Relaxed point defects in GaAl2P3 (P3m1)

Each is one defect in a periodic cell, named by the atoms that it adds and removes. Nearby atoms may have rearranged, and its site needn't be the most stable one. Unless it was free, the lattice is the bulk crystal's, which may come from another functional.

One P vacancy (Al18Ga9P26, charge +3), relaxed in r2SCAN:
53
Lattice="5.8043 -3.3511 -9.4694 0 6.7023 -9.4694 5.8043 3.3511 9.4694" pbc="T T T"
P 5.818 3.358 -16.56
Al 7.742 4.467 -13.177
Al 5.767 1.115 -12.652
Al 3.852 4.438 -12.654
P 5.817 1.077 -10.282
P 3.844 4.5 -10.28
Ga 5.83 -3.333 -9.428
Ga 7.734 -0.029 -9.427
Ga 3.848 6.712 -9.426
Ga 5.376 3.101 -9.301
P 3.862 0.004 -7.11
P 7.741 -0.013 -7.09
P 1.932 3.338 -7.109
P 5.81 3.354 -7.072
P 9.669 3.354 -7.076
P 3.86 6.708 -7.089
P 7.741 6.697 -7.072
Al 5.786 -1.106 -6.343
Al 3.845 2.22 -6.291
Al 7.74 2.2 -6.33
Al 1.934 5.561 -6.342
Al 5.775 5.603 -6.327
Al 9.705 5.602 -6.33
P 7.74 2.244 -3.967
P 5.811 5.582 -3.963
P 9.664 5.579 -3.967
P 5.768 -1.098 -3.949
P 3.868 2.228 -3.934
P 1.933 5.536 -3.947
Al 5.821 1.145 -3.185
Al 9.658 1.151 -3.182
Al 3.902 4.464 -3.182
Al 7.736 4.468 -3.182
Al 5.825 7.794 -3.181
Al 1.937 1.116 -3.149
P 1.937 1.117 -0.786
P 5.76 1.12 -0.811
P 9.717 1.125 -0.812
P 3.848 4.426 -0.809
P 7.736 4.468 -0.817
P 5.83 7.857 -0.809
Ga 5.822 3.362 0.005
Ga 9.652 3.363 0.007
Ga 7.737 6.68 0.005
Ga 7.742 0.497 0.167
Ga 4.294 6.457 0.16
P 5.815 3.361 2.361
Al 3.89 2.247 3.127
Al 7.739 2.262 3.179
Al 5.822 5.576 3.182
P 7.744 2.239 5.536
P 3.913 2.261 5.523
P 5.812 5.582 5.539

One P vacancy (Al18Ga9P26, charge -3), loosely relaxed in r2SCAN:
53
Lattice="5.8043 -3.3511 -9.4694 0 6.7023 -9.4694 5.8043 3.3511 9.4694" pbc="T T T"
P 5.808 3.358 -16.548
Al 5.834 1.119 -12.616
Al 3.877 4.494 -12.619
Al 7.776 4.446 -11.588
P 5.789 1.127 -10.255
P 3.85 4.464 -10.258
Ga 6.063 3.519 -9.803
Ga 9.46 3.462 -9.833
Ga 7.718 6.405 -9.8
Ga 3.917 -0.026 -9.473
Ga 7.73 0.006 -9.495
Ga 1.942 3.389 -9.46
P 5.843 3.378 -7.268
P 9.642 3.368 -7.282
P 7.734 6.663 -7.264
P 3.899 -0.016 -7.079
P 7.735 -0.006 -7.082
P 1.935 3.392 -7.072
P 3.858 6.709 -7.086
Al 3.914 2.261 -6.397
Al 7.741 2.275 -6.371
Al 5.831 5.571 -6.365
Al 9.638 5.564 -6.374
Al 5.832 -1.132 -6.186
Al 1.933 5.63 -6.187
P 3.883 2.239 -4.012
P 7.74 2.239 -3.969
P 5.81 5.582 -3.967
P 9.676 5.584 -3.971
P 5.901 -1.171 -3.785
P 1.947 5.71 -3.78
Al 1.929 1.122 -3.227
Al 5.786 1.099 -3.152
Al 3.849 4.457 -3.154
Al 5.799 7.842 -3.153
Al 9.683 1.09 -3.148
Al 7.743 4.47 -3.141
P 1.917 1.119 -0.833
P 5.796 1.14 -0.791
P 9.652 1.127 -0.788
P 3.893 4.435 -0.793
P 7.745 4.467 -0.75
P 5.832 7.808 -0.792
Ga 3.862 0.004 -0.031
Ga 11.589 -0.002 -0.023
Ga 5.783 3.328 0.013
P 5.77 3.33 2.399
Al 7.74 2.186 3.081
Al 5.761 5.61 3.076
Al 3.828 2.213 3.282
P 7.741 2.222 5.465
P 5.782 5.597 5.466
P 3.765 2.162 5.687

One P vacancy (Al18Ga9P26, charge +1), loosely relaxed in r2SCAN:
53
Lattice="5.8043 -3.3511 -9.4694 0 6.7023 -9.4694 5.8043 3.3511 9.4694" pbc="T T T"
P 5.817 3.348 -16.562
Al 5.812 1.106 -12.662
Al 3.921 4.453 -12.657
Al 7.923 4.372 -12.369
P 5.817 1.067 -10.284
P 3.811 4.489 -10.282
Ga 9.422 3.504 -9.786
Ga 0.032 6.686 -9.459
Ga 3.875 -0.006 -9.43
Ga 5.439 3.141 -9.344
P 9.608 3.392 -7.293
P 3.915 -0.028 -7.065
P 7.749 -0.007 -7.091
P 1.924 3.357 -7.095
P 5.806 3.354 -7.082
P 3.859 6.709 -7.101
P 7.74 6.697 -7.087
Al 7.776 2.236 -6.35
Al 3.841 2.21 -6.314
Al 1.936 5.593 -6.292
Al 5.779 5.602 -6.32
Al 9.691 5.555 -6.35
Al 5.865 -1.152 -6.235
P 3.902 2.195 -3.96
P 7.762 2.233 -3.971
P 5.828 5.573 -3.955
P 9.686 5.57 -3.971
P 1.967 5.567 -3.909
P 5.944 -1.195 -3.818
Al 1.939 1.116 -3.198
Al 5.843 1.083 -3.19
Al 9.695 1.121 -3.193
Al 3.897 4.422 -3.177
Al 7.757 4.458 -3.166
Al 5.863 7.82 -3.176
P 1.928 1.122 -0.818
P 5.762 1.141 -0.816
P 9.725 1.132 -0.815
P 3.847 4.493 -0.822
P 7.75 4.456 -0.784
P 5.774 7.828 -0.823
Ga 3.846 0.012 0.013
Ga 1.967 3.335 0.013
Ga 5.787 3.41 0.018
Ga 7.668 6.682 0.016
Ga 7.745 0.368 0.104
P 5.795 3.358 2.376
Al 5.739 5.624 3.063
Al 3.865 2.23 3.176
Al 7.746 2.265 3.152
P 7.793 2.228 5.51
P 5.807 5.589 5.461
P 3.909 2.221 5.558

One P vacancy (Al18Ga9P26, charge -1), loosely relaxed in r2SCAN:
53
Lattice="5.8043 -3.3511 -9.4694 0 6.7023 -9.4694 5.8043 3.3511 9.4694" pbc="T T T"
P 5.821 3.368 -16.563
Al 5.79 1.072 -12.628
Al 3.803 4.489 -12.625
Al 7.502 4.392 -12.057
P 5.764 1.071 -10.279
P 3.847 4.476 -10.275
Ga 6.008 3.43 -9.933
Ga 7.938 6.376 -9.643
Ga 7.713 0.016 -9.474
Ga 3.871 -0.012 -9.446
Ga 1.955 3.358 -9.446
P 5.879 3.387 -7.342
P 7.766 6.679 -7.191
P 3.877 0.007 -7.075
P 7.733 0.001 -7.084
P 1.945 3.38 -7.077
P 9.676 3.382 -7.101
P 3.875 6.704 -7.085
Al 3.951 2.286 -6.408
Al 7.71 2.262 -6.357
Al 5.841 5.56 -6.38
Al 5.814 -1.119 -6.256
Al 1.938 5.619 -6.253
Al 9.67 5.619 -6.304
P 7.727 2.242 -3.967
P 3.89 2.262 -4.002
P 5.799 5.582 -3.981
P 5.789 -1.134 -3.86
P 1.901 5.633 -3.859
P 9.662 5.588 -3.931
Al 1.946 1.125 -3.215
Al 9.659 1.088 -3.154
Al 3.846 4.489 -3.171
Al 5.744 7.829 -3.181
Al 5.79 1.121 -3.147
Al 7.723 4.469 -3.146
P 5.878 1.049 -0.784
P 1.989 1.145 -0.827
P 9.71 1.152 -0.797
P 3.834 4.545 -0.788
P 7.722 4.468 -0.759
P 5.852 7.878 -0.809
Ga 3.9 -0.001 -0.008
Ga 0.042 0.069 -0.014
Ga 5.795 3.319 0.025
Ga 3.945 6.819 0.016
P 5.748 3.321 2.404
Al 7.729 2.209 3.099
Al 5.819 5.574 3.127
Al 3.805 2.201 3.271
P 7.684 2.232 5.478
P 5.781 5.556 5.49
P 3.692 2.148 5.689

One P vacancy (Al18Ga9P26, charge -2, atomic moments summing to 0.5 μB), loosely relaxed in r2SCAN:
53
Lattice="5.8043 -3.3511 -9.4694 0 6.7023 -9.4694 5.8043 3.3511 9.4694" pbc="T T T"
P 5.819 3.362 -16.552
Al 5.82 1.102 -12.626
Al 3.848 4.488 -12.618
Al 7.629 4.492 -11.781
P 5.776 1.079 -10.27
P 3.859 4.455 -10.261
Ga 6.053 3.43 -9.848
Ga 7.83 6.428 -9.791
Ga 9.516 3.476 -9.64
Ga 3.888 -0.013 -9.452
Ga 7.722 -0.007 -9.487
Ga 1.932 3.381 -9.451
Ga 3.883 6.692 -9.486
P 5.861 3.373 -7.298
P 7.756 6.653 -7.269
P 9.654 3.369 -7.194
P 3.89 -0.01 -7.072
P 7.739 -0.013 -7.083
P 1.942 3.392 -7.069
P 3.868 6.703 -7.082
Al 3.93 2.27 -6.4
Al 7.728 2.259 -6.359
Al 5.842 5.563 -6.381
Al 9.655 5.585 -6.347
Al 5.83 -1.129 -6.212
Al 1.938 5.631 -6.199
P 7.736 2.239 -3.965
P 3.882 2.257 -4.009
P 5.811 5.581 -3.979
P 9.671 5.587 -3.955
P 5.857 -1.151 -3.805
P 1.928 5.707 -3.791
Al 1.942 1.115 -3.223
Al 5.783 1.12 -3.152
Al 9.685 1.101 -3.157
Al 3.846 4.48 -3.165
Al 5.776 7.835 -3.166
Al 7.738 4.469 -3.141
P 1.952 1.114 -0.828
P 5.822 1.113 -0.791
P 9.697 1.154 -0.8
P 3.858 4.477 -0.797
P 5.809 7.832 -0.8
P 7.73 4.471 -0.75
Ga 0.01 0.021 -0.016
Ga 5.778 3.335 0.02
P 5.766 3.325 2.404
Al 7.738 2.178 3.077
Al 5.791 5.594 3.096
Al 3.825 2.204 3.278
P 7.719 2.217 5.464
P 5.796 5.583 5.471
P 3.739 2.165 5.69

One P vacancy (Al18Ga9P26, charge -4, atomic moments summing to 0.4 μB), loosely relaxed in r2SCAN:
53
Lattice="5.8043 -3.3511 -9.4694 0 6.7023 -9.4694 5.8043 3.3511 9.4694" pbc="T T T"
P 5.801 3.351 -16.559
Al 5.832 1.125 -12.583
Al 3.886 4.494 -12.594
Al 7.781 4.438 -12
P 5.812 1.218 -10.232
P 3.91 4.46 -10.244
Ga 9.252 3.581 -9.817
Ga 6.302 3.682 -9.759
Ga 7.698 6.143 -9.744
Ga 3.949 -0.042 -9.517
Ga 7.723 0.037 -9.506
Ga 1.951 3.404 -9.501
Ga 11.561 6.685 -9.505
P 5.834 3.375 -7.177
P 9.637 3.372 -7.207
P 7.735 6.675 -7.17
P 3.883 -0.007 -7.1
P 7.739 0.002 -7.091
P 1.937 3.363 -7.098
P 3.867 6.704 -7.098
Al 3.918 2.258 -6.367
Al 7.735 2.274 -6.331
Al 1.934 5.599 -6.26
Al 5.832 5.571 -6.321
Al 9.636 5.568 -6.331
Al 5.815 -1.122 -6.249
P 3.872 2.23 -3.975
P 5.881 -1.16 -3.865
P 7.739 2.228 -3.939
P 5.806 5.582 -3.931
P 9.681 5.589 -3.938
P 1.944 5.65 -3.881
Al 1.924 1.121 -3.175
Al 5.79 1.092 -3.13
Al 9.678 1.088 -3.115
Al 3.848 4.457 -3.133
Al 7.746 4.465 -3.125
Al 5.797 7.839 -3.13
P 1.902 1.127 -0.8
P 5.824 1.1 -0.78
P 9.588 1.063 -0.762
P 3.877 4.491 -0.779
P 7.753 4.465 -0.754
P 5.77 7.787 -0.778
Ga 3.864 0.002 -0.044
Ga 5.776 3.321 -0.023
P 5.792 3.346 2.379
Al 7.743 2.187 3.111
Al 5.754 5.617 3.102
Al 3.854 2.226 3.213
P 7.741 2.231 5.502
P 5.787 5.593 5.501
P 3.81 2.191 5.594

One Ga vacancy (Al18Ga8P27, charge -3), relaxed in r2SCAN:
53
Lattice="5.8043 -3.3511 -9.4694 0 6.7023 -9.4694 5.8043 3.3511 9.4694" pbc="T T T"
P 5.812 3.348 -16.665
Al 5.803 1.107 -12.608
Al 3.863 4.471 -12.607
Al 7.748 4.474 -12.609
P 5.8 1.09 -10.243
P 3.861 4.472 -10.239
P 7.765 4.488 -10.244
Ga 5.82 3.347 -9.507
P 3.885 -0.013 -7.117
P 7.728 -0.017 -7.117
P 1.936 3.367 -7.114
P 5.807 3.351 -7.125
P 9.685 3.37 -7.118
P 3.855 6.694 -7.115
P 7.761 6.697 -7.118
Al 7.754 2.226 -6.35
Al 5.805 -1.216 -6.326
Al 3.86 2.225 -6.339
Al 1.854 5.631 -6.321
Al 5.807 5.6 -6.342
Al 9.762 5.634 -6.327
P 3.862 2.23 -3.959
P 7.734 2.236 -3.973
P 5.803 5.59 -3.963
P 5.806 -1.103 -3.929
P 1.949 5.577 -3.926
P 9.661 5.577 -3.929
Al 5.799 1.132 -3.137
Al 9.651 1.132 -3.061
Al 3.881 4.459 -3.13
Al 7.722 4.463 -3.14
Al 5.81 7.808 -3.052
Al 1.942 1.116 -3.049
P 5.786 1.107 -0.77
P 9.794 1.056 -0.753
P 3.85 4.475 -0.766
P 7.733 4.482 -0.771
P 1.758 0.997 -0.737
P 5.826 8.012 -0.74
Ga 3.772 0.059 -0.053
Ga 7.815 0.076 -0.054
Ga 1.943 3.221 -0.058
Ga 9.646 3.257 -0.053
Ga 7.646 6.749 -0.051
Ga 3.986 6.756 -0.058
Ga 5.793 3.353 -0.018
P 5.804 3.351 2.374
Al 3.855 2.224 3.16
Al 7.752 2.227 3.153
Al 5.806 5.602 3.159
P 3.886 2.244 5.539
P 7.732 2.238 5.529
P 5.804 5.569 5.537

One Ga vacancy (Al18Ga8P27, charge -2, atomic moments summing to 0.5 μB), relaxed in r2SCAN:
53
Lattice="5.8043 -3.3511 -9.4694 0 6.7023 -9.4694 5.8043 3.3511 9.4694" pbc="T T T"
P 5.762 3.38 -16.69
Al 5.809 1.111 -12.618
Al 3.87 4.467 -12.614
Al 7.745 4.466 -12.618
P 5.828 1.101 -10.248
P 3.872 4.47 -10.246
P 7.762 4.46 -10.248
Ga 3.888 -0.007 -9.454
Ga 5.819 3.344 -9.486
Ga 7.748 6.699 -9.459
P 3.88 0.009 -7.082
P 7.723 -0.017 -7.116
P 5.816 3.345 -7.11
P 1.929 3.381 -7.111
P 9.683 3.377 -7.115
P 3.845 6.695 -7.115
P 7.739 6.691 -7.085
Al 1.832 5.649 -6.36
Al 5.801 -1.197 -6.317
Al 7.767 2.219 -6.343
Al 3.858 2.251 -6.327
Al 5.786 5.588 -6.33
Al 9.743 5.632 -6.32
P 3.885 2.234 -3.956
P 7.758 2.222 -3.951
P 1.942 5.581 -3.955
P 5.812 5.564 -3.959
P 5.811 -1.106 -3.926
P 9.669 5.574 -3.928
Al 1.97 1.112 -3.064
Al 5.814 1.124 -3.137
Al 9.709 1.095 -3.144
Al 3.876 4.461 -3.142
Al 7.739 4.454 -3.139
Al 5.825 7.785 -3.077
P 1.776 1.009 -0.753
P 5.789 1.115 -0.768
P 9.641 1.134 -0.782
P 3.856 4.472 -0.776
P 7.736 4.477 -0.767
P 5.817 7.988 -0.764
Ga 3.776 0.04 -0.042
Ga 1.957 3.227 -0.049
Ga 5.793 3.356 -0.007
Ga 3.98 6.741 -0.048
Ga 7.671 6.763 -0.036
P 5.799 3.356 2.376
Al 3.851 2.225 3.148
Al 7.741 2.233 3.159
Al 5.803 5.606 3.15
P 3.896 2.209 5.527
P 7.739 2.234 5.53
P 5.839 5.573 5.529

One Al vacancy (Al17Ga9P27, charge -3), relaxed in r2SCAN:
53
Lattice="5.8043 -3.3511 -9.4694 0 6.7023 -9.4694 5.8043 3.3511 9.4694" pbc="T T T"
P 5.824 3.356 -16.56
Al 5.913 1.16 -12.68
Al 3.947 4.534 -12.68
P 7.747 4.463 -10.425
P 5.811 1.139 -10.28
P 3.892 4.459 -10.282
Ga 7.74 0.016 -9.467
Ga 5.904 3.407 -9.486
Ga 9.585 3.398 -9.479
Ga 7.737 6.588 -9.485
Ga 3.883 6.69 -9.469
Ga 11.592 6.689 -9.465
P 3.873 -0.004 -7.129
P 7.742 -0.021 -7.092
P 5.801 3.342 -7.088
P 9.687 3.343 -7.083
P 1.938 3.353 -7.125
P 3.862 6.705 -7.095
P 7.744 6.707 -7.088
Al 3.86 2.226 -6.307
Al 7.742 2.218 -6.301
Al 5.799 5.586 -6.301
Al 9.688 5.589 -6.3
Al 5.79 -1.11 -6.221
Al 1.941 5.569 -6.215
P 5.904 -1.172 -3.919
P 3.875 2.241 -3.931
P 7.741 2.207 -3.932
P 5.797 5.587 -3.93
P 9.7 5.595 -3.931
P 1.95 5.726 -3.91
Al 5.784 1.018 -3.208
Al 9.684 0.995 -3.211
Al 1.927 1.115 -3.173
Al 3.778 4.507 -3.208
Al 7.749 4.462 -3.193
Al 5.715 7.875 -3.207
P 1.932 1.114 -0.787
P 5.818 1.099 -0.81
P 9.654 1.096 -0.81
P 3.867 4.485 -0.809
P 7.739 4.464 -0.818
P 5.783 7.807 -0.807
Ga 5.793 3.338 -0.027
Ga 9.69 3.34 -0.036
Ga 7.743 6.714 -0.031
P 5.802 3.343 2.349
Al 7.74 2.243 3.164
Al 5.819 5.574 3.169
Al 3.882 2.233 3.256
P 7.73 2.218 5.539
P 5.791 5.587 5.541
P 3.741 2.144 5.561

One Al vacancy (Al17Ga9P27, charge -2, atomic moments summing to 0.5 μB), loosely relaxed in r2SCAN:
53
Lattice="5.8043 -3.3511 -9.4694 0 6.7023 -9.4694 5.8043 3.3511 9.4694" pbc="T T T"
P 5.834 3.326 -16.571
Al 5.912 1.151 -12.68
Al 3.89 4.468 -12.628
P 7.682 4.508 -10.393
P 5.808 1.134 -10.282
P 3.859 4.456 -10.252
Ga 3.897 -0.016 -9.487
Ga 7.74 0.016 -9.476
Ga 5.852 3.387 -9.486
Ga 9.586 3.404 -9.534
Ga 7.733 6.647 -9.473
Ga 3.871 6.699 -9.467
Ga 11.593 6.689 -9.478
P 3.904 -0.023 -7.099
P 7.773 -0.017 -7.099
P 1.944 3.332 -7.118
P 5.805 3.339 -7.094
P 9.681 3.345 -7.126
P 3.87 6.698 -7.097
P 7.748 6.707 -7.085
Al 5.854 -1.149 -6.269
Al 3.873 2.214 -6.308
Al 7.748 2.223 -6.316
Al 5.805 5.581 -6.306
Al 9.686 5.579 -6.315
Al 1.956 5.551 -6.231
P 5.805 -1.122 -3.91
P 3.878 2.235 -3.934
P 7.766 2.213 -3.942
P 5.806 5.583 -3.932
P 9.701 5.572 -3.941
P 1.948 5.725 -3.923
Al 9.697 0.995 -3.208
Al 1.926 1.117 -3.175
Al 5.819 1.093 -3.155
Al 3.792 4.515 -3.207
Al 7.752 4.458 -3.183
Al 5.719 7.864 -3.209
P 1.926 1.119 -0.792
P 5.808 1.128 -0.779
P 9.66 1.104 -0.81
P 3.861 4.492 -0.814
P 7.748 4.458 -0.806
P 5.782 7.809 -0.815
Ga 5.793 3.368 -0.012
Ga 7.721 6.697 -0.015
P 5.816 3.345 2.355
Al 3.901 2.223 3.249
Al 7.752 2.241 3.164
Al 5.814 5.575 3.159
P 7.736 2.222 5.536
P 5.792 5.588 5.531
P 3.741 2.14 5.558

One interstitial P atom (Al18Ga9P28, charge +1), relaxed in r2SCAN:
55
Lattice="5.8043 -3.3511 -9.4694 0 6.7023 -9.4694 5.8043 3.3511 9.4694" pbc="T T T"
P 5.682 3.353 -16.518
Al 3.865 4.408 -12.698
Al 5.741 1.093 -12.587
Al 7.719 4.468 -12.599
P 3.866 4.323 -10.337
P 5.688 1.145 -10.238
P 7.738 4.447 -10.231
Ga 4.528 6.457 -10.026
Ga 5.815 3.33 -9.45
Ga 7.863 6.669 -9.461
Ga 7.598 0.113 -9.428
Ga 11.522 6.661 -9.384
P 3.792 0.014 -7.065
P 7.634 0.057 -7.061
P 1.873 3.349 -7.068
P 9.661 3.339 -7.114
P 5.73 3.374 -7.098
P 7.645 6.714 -7.108
P 3.633 6.707 -6.776
Al 7.701 2.3 -6.353
Al 5.729 -1.101 -6.311
Al 3.81 2.242 -6.289
Al 5.719 5.593 -6.318
Al 9.557 5.557 -6.323
Al 1.71 5.523 -6.183
P 7.817 2.311 -4.021
P 9.63 5.54 -3.971
P 5.796 -1.125 -3.95
P 3.888 2.23 -3.918
P 5.743 5.607 -3.938
P 1.87 5.562 -3.846
Al 5.914 1.154 -3.34
Al 1.995 1.08 -3.083
Al 9.68 1.158 -3.11
Al 3.833 4.461 -3.129
Al 7.681 4.496 -3.14
Al 5.77 7.836 -3.133
P 6.177 1.231 -1.033
P 9.709 1.166 -0.751
P 3.803 4.438 -0.767
P 7.664 4.48 -0.764
P 5.775 7.822 -0.77
P 1.789 1.182 -0.624
Ga 5.721 3.32 0.046
Ga 3.868 6.668 0.009
Ga 7.672 6.715 0.049
Ga 9.589 3.38 0.056
P 3.469 1.129 0.826
P 5.732 3.318 2.417
Al 7.678 2.238 3.188
Al 5.767 5.552 3.198
Al 3.755 2.314 3.269
P 7.728 2.215 5.562
P 3.838 2.285 5.621
P 5.851 5.557 5.591

One interstitial P atom (Al18Ga9P28, charge +3), loosely relaxed in r2SCAN:
55
Lattice="5.8043 -3.3511 -9.4694 0 6.7023 -9.4694 5.8043 3.3511 9.4694" pbc="T T T"
P 5.79 3.361 -16.588
Al 7.471 4.508 -12.775
Al 5.772 1.112 -12.626
Al 3.866 4.468 -12.625
P 5.82 1.083 -10.269
P 3.879 4.474 -10.27
P 7.827 4.505 -10.294
Ga 5.771 -3.276 -9.47
Ga 3.865 0.047 -9.465
Ga 2.008 3.253 -9.467
Ga 5.773 3.267 -9.479
Ga 3.869 6.692 -9.454
Ga 7.716 -0.049 -9.426
P 7.756 -0.016 -7.061
P 3.87 0.052 -7.131
P 1.908 3.362 -7.122
P 5.844 3.367 -7.123
P 3.866 6.658 -7.104
P 7.747 6.709 -7.117
P 9.679 3.356 -6.899
Al 5.774 -1.096 -6.38
Al 1.907 5.593 -6.357
Al 5.822 5.594 -6.362
Al 7.708 2.203 -6.273
Al 3.876 2.274 -6.34
Al 9.671 5.644 -6.289
P 5.68 -0.996 -4.012
P 3.872 2.355 -3.959
P 1.88 5.612 -3.978
P 5.835 5.607 -3.981
P 7.727 2.23 -3.925
P 9.664 5.608 -3.929
Al 6.067 7.85 -3.309
Al 7.749 4.464 -3.163
Al 1.974 1.206 -3.142
Al 5.761 1.208 -3.145
Al 9.671 1.178 -3.108
Al 3.855 4.575 -3.148
P 3.876 7.252 -2.144
P 1.947 1.092 -0.789
P 5.79 1.089 -0.79
P 9.67 1.177 -0.776
P 3.86 4.411 -0.758
P 7.711 4.431 -0.802
P 5.71 7.842 -0.816
Ga 7.77 0.078 -0.001
Ga 5.813 3.299 0.041
Ga 3.885 6.491 0.329
P 5.789 3.334 2.405
Al 3.869 2.16 3.115
Al 7.768 2.254 3.09
Al 5.84 5.551 3.199
P 7.859 2.353 5.461
P 5.816 5.58 5.55
P 3.849 2.215 5.619

One interstitial P atom (Al18Ga9P28, charge -1), loosely relaxed in r2SCAN:
55
Lattice="5.8043 -3.3511 -9.4694 0 6.7023 -9.4694 5.8043 3.3511 9.4694" pbc="T T T"
P 5.776 3.412 -16.772
P 6.983 2.715 -14.182
Al 5.827 1.21 -12.652
Al 3.872 4.51 -12.652
Al 7.705 4.46 -12.66
P 5.737 1.129 -10.252
P 3.877 4.506 -10.291
P 7.726 4.574 -10.261
Ga 7.726 0.054 -9.505
Ga 5.819 3.382 -9.513
Ga 9.654 3.397 -9.509
Ga 3.852 0.036 -9.446
P 1.972 3.322 -7.209
P 3.955 6.754 -7.215
P 3.88 0.007 -7.09
P 7.75 0.02 -7.124
P 5.83 3.38 -7.146
P 9.697 3.396 -7.13
P 7.78 6.75 -7.093
Al 1.981 5.609 -6.735
Al 3.907 2.256 -6.369
Al 7.761 2.264 -6.364
Al 5.842 5.607 -6.372
Al 5.83 -1.122 -6.322
Al 9.732 5.628 -6.321
P 3.89 2.241 -4.001
P 7.733 2.282 -4.005
P 5.844 5.626 -4.003
P 5.789 -1.027 -3.941
P 9.627 5.619 -3.937
Al 1.934 1.184 -3.193
Al 5.809 1.17 -3.19
Al 9.661 1.167 -3.224
Al 7.733 4.502 -3.185
Al 5.783 7.848 -3.193
Al 4.137 4.354 -3.058
P 2.212 5.459 -2.878
P 9.622 1.187 -0.868
P 1.938 1.174 -0.842
P 5.833 1.187 -0.822
P 7.725 4.473 -0.818
P 5.791 7.849 -0.842
P 3.961 4.456 -0.688
Ga 11.553 0.073 -0.157
Ga 3.901 0.058 -0.098
Ga 7.741 6.712 -0.093
Ga 7.734 0.055 0.019
Ga 5.851 3.363 0.101
P 5.845 3.375 2.435
Al 3.872 2.253 3.132
Al 5.825 5.644 3.13
Al 7.765 2.259 3.197
P 3.843 2.25 5.496
P 7.734 2.279 5.547
P 5.814 5.665 5.494

One interstitial P atom (Al18Ga9P28, charge -3), loosely relaxed in r2SCAN:
55
Lattice="5.8043 -3.3511 -9.4694 0 6.7023 -9.4694 5.8043 3.3511 9.4694" pbc="T T T"
P 5.815 3.347 -17.068
P 5.931 3.32 -14.347
Al 7.562 4.335 -12.757
Al 5.839 1.321 -12.75
Al 3.941 4.438 -12.679
P 5.806 1.129 -10.315
P 3.863 4.472 -10.266
P 7.722 4.457 -10.323
Ga 3.896 -0.007 -9.465
Ga 7.709 -0.007 -9.453
Ga 5.802 3.35 -9.493
Ga 9.659 3.379 -9.457
Ga 7.755 6.68 -9.468
Ga 1.926 3.377 -9.446
Ga 3.842 6.696 -9.444
P 3.915 -0.04 -7.081
P 7.681 -0.041 -7.072
P 5.813 3.348 -7.133
P 1.937 3.395 -7.072
P 9.686 3.424 -7.075
P 3.831 6.676 -7.071
P 7.801 6.685 -7.082
Al 3.883 2.229 -6.334
Al 7.743 2.235 -6.334
Al 5.818 5.578 -6.334
Al 5.791 -1.354 -6.218
Al 1.788 5.668 -6.229
Al 9.886 5.722 -6.217
P 3.904 2.24 -3.972
P 7.704 2.26 -3.968
P 5.821 5.552 -3.972
P 5.763 -0.845 -3.788
P 2.251 5.394 -3.776
P 9.447 5.494 -3.793
Al 9.637 1.135 -3.251
Al 1.948 1.158 -3.241
Al 5.771 7.786 -3.244
Al 5.79 1.264 -3.027
Al 4.061 4.355 -3.007
Al 7.623 4.416 -3.034
P 1.976 1.148 -0.901
P 9.615 1.147 -0.913
P 5.794 7.76 -0.905
P 5.801 1.166 -0.675
P 3.918 4.439 -0.661
P 7.696 4.445 -0.679
Ga 5.805 3.351 0.197
P 5.8 3.351 2.513
Al 3.826 2.213 3.176
Al 7.766 2.219 3.168
Al 5.801 5.628 3.175
P 3.786 2.195 5.533
P 7.746 2.23 5.529
P 5.797 5.667 5.532
Ga 5.789 3.35 9.112

One interstitial P atom (Al18Ga9P28, charge +2, atomic moments summing to 0.5 μB), loosely relaxed in r2SCAN:
55
Lattice="5.8043 -3.3511 -9.4694 0 6.7023 -9.4694 5.8043 3.3511 9.4694" pbc="T T T"
P 5.795 3.36 -16.583
Al 7.507 4.487 -12.8
Al 5.778 1.11 -12.639
Al 3.862 4.468 -12.628
P 5.818 1.077 -10.277
P 3.876 4.456 -10.27
P 7.776 4.52 -10.279
Ga 5.788 -3.3 -9.465
Ga 3.865 0.024 -9.475
Ga 1.991 3.26 -9.459
Ga 5.771 3.263 -9.475
Ga 3.871 6.678 -9.456
P 3.869 0.043 -7.13
P 7.744 -0.016 -7.081
P 1.92 3.343 -7.112
P 5.831 3.351 -7.122
P 3.867 6.664 -7.105
P 7.746 6.708 -7.116
P 9.679 3.348 -6.923
Al 5.774 -1.099 -6.371
Al 1.911 5.577 -6.359
Al 5.822 5.583 -6.355
Al 7.708 2.201 -6.28
Al 3.876 2.265 -6.312
Al 9.672 5.634 -6.298
P 5.692 -1.008 -4.005
P 1.872 5.598 -3.996
P 5.844 5.607 -3.987
P 7.726 2.234 -3.929
P 3.874 2.376 -3.934
P 9.665 5.603 -3.936
Al 6.015 7.842 -3.301
Al 7.742 4.467 -3.17
Al 1.98 1.199 -3.145
Al 5.76 1.204 -3.146
Al 9.667 1.163 -3.133
Al 3.859 4.643 -3.122
P 3.841 7.506 -2.008
P 1.949 1.086 -0.788
P 5.789 1.087 -0.789
P 9.675 1.148 -0.785
P 3.869 4.381 -0.752
P 7.718 4.429 -0.806
P 5.773 7.847 -0.793
Ga 7.757 0.067 0
Ga 1.916 3.296 0.029
Ga 5.819 3.292 0.03
Ga 3.911 6.456 0.297
P 5.8 3.332 2.391
Al 3.866 2.184 3.105
Al 7.768 2.248 3.107
Al 5.839 5.548 3.196
P 7.838 2.339 5.475
P 5.815 5.576 5.548
P 3.853 2.251 5.556
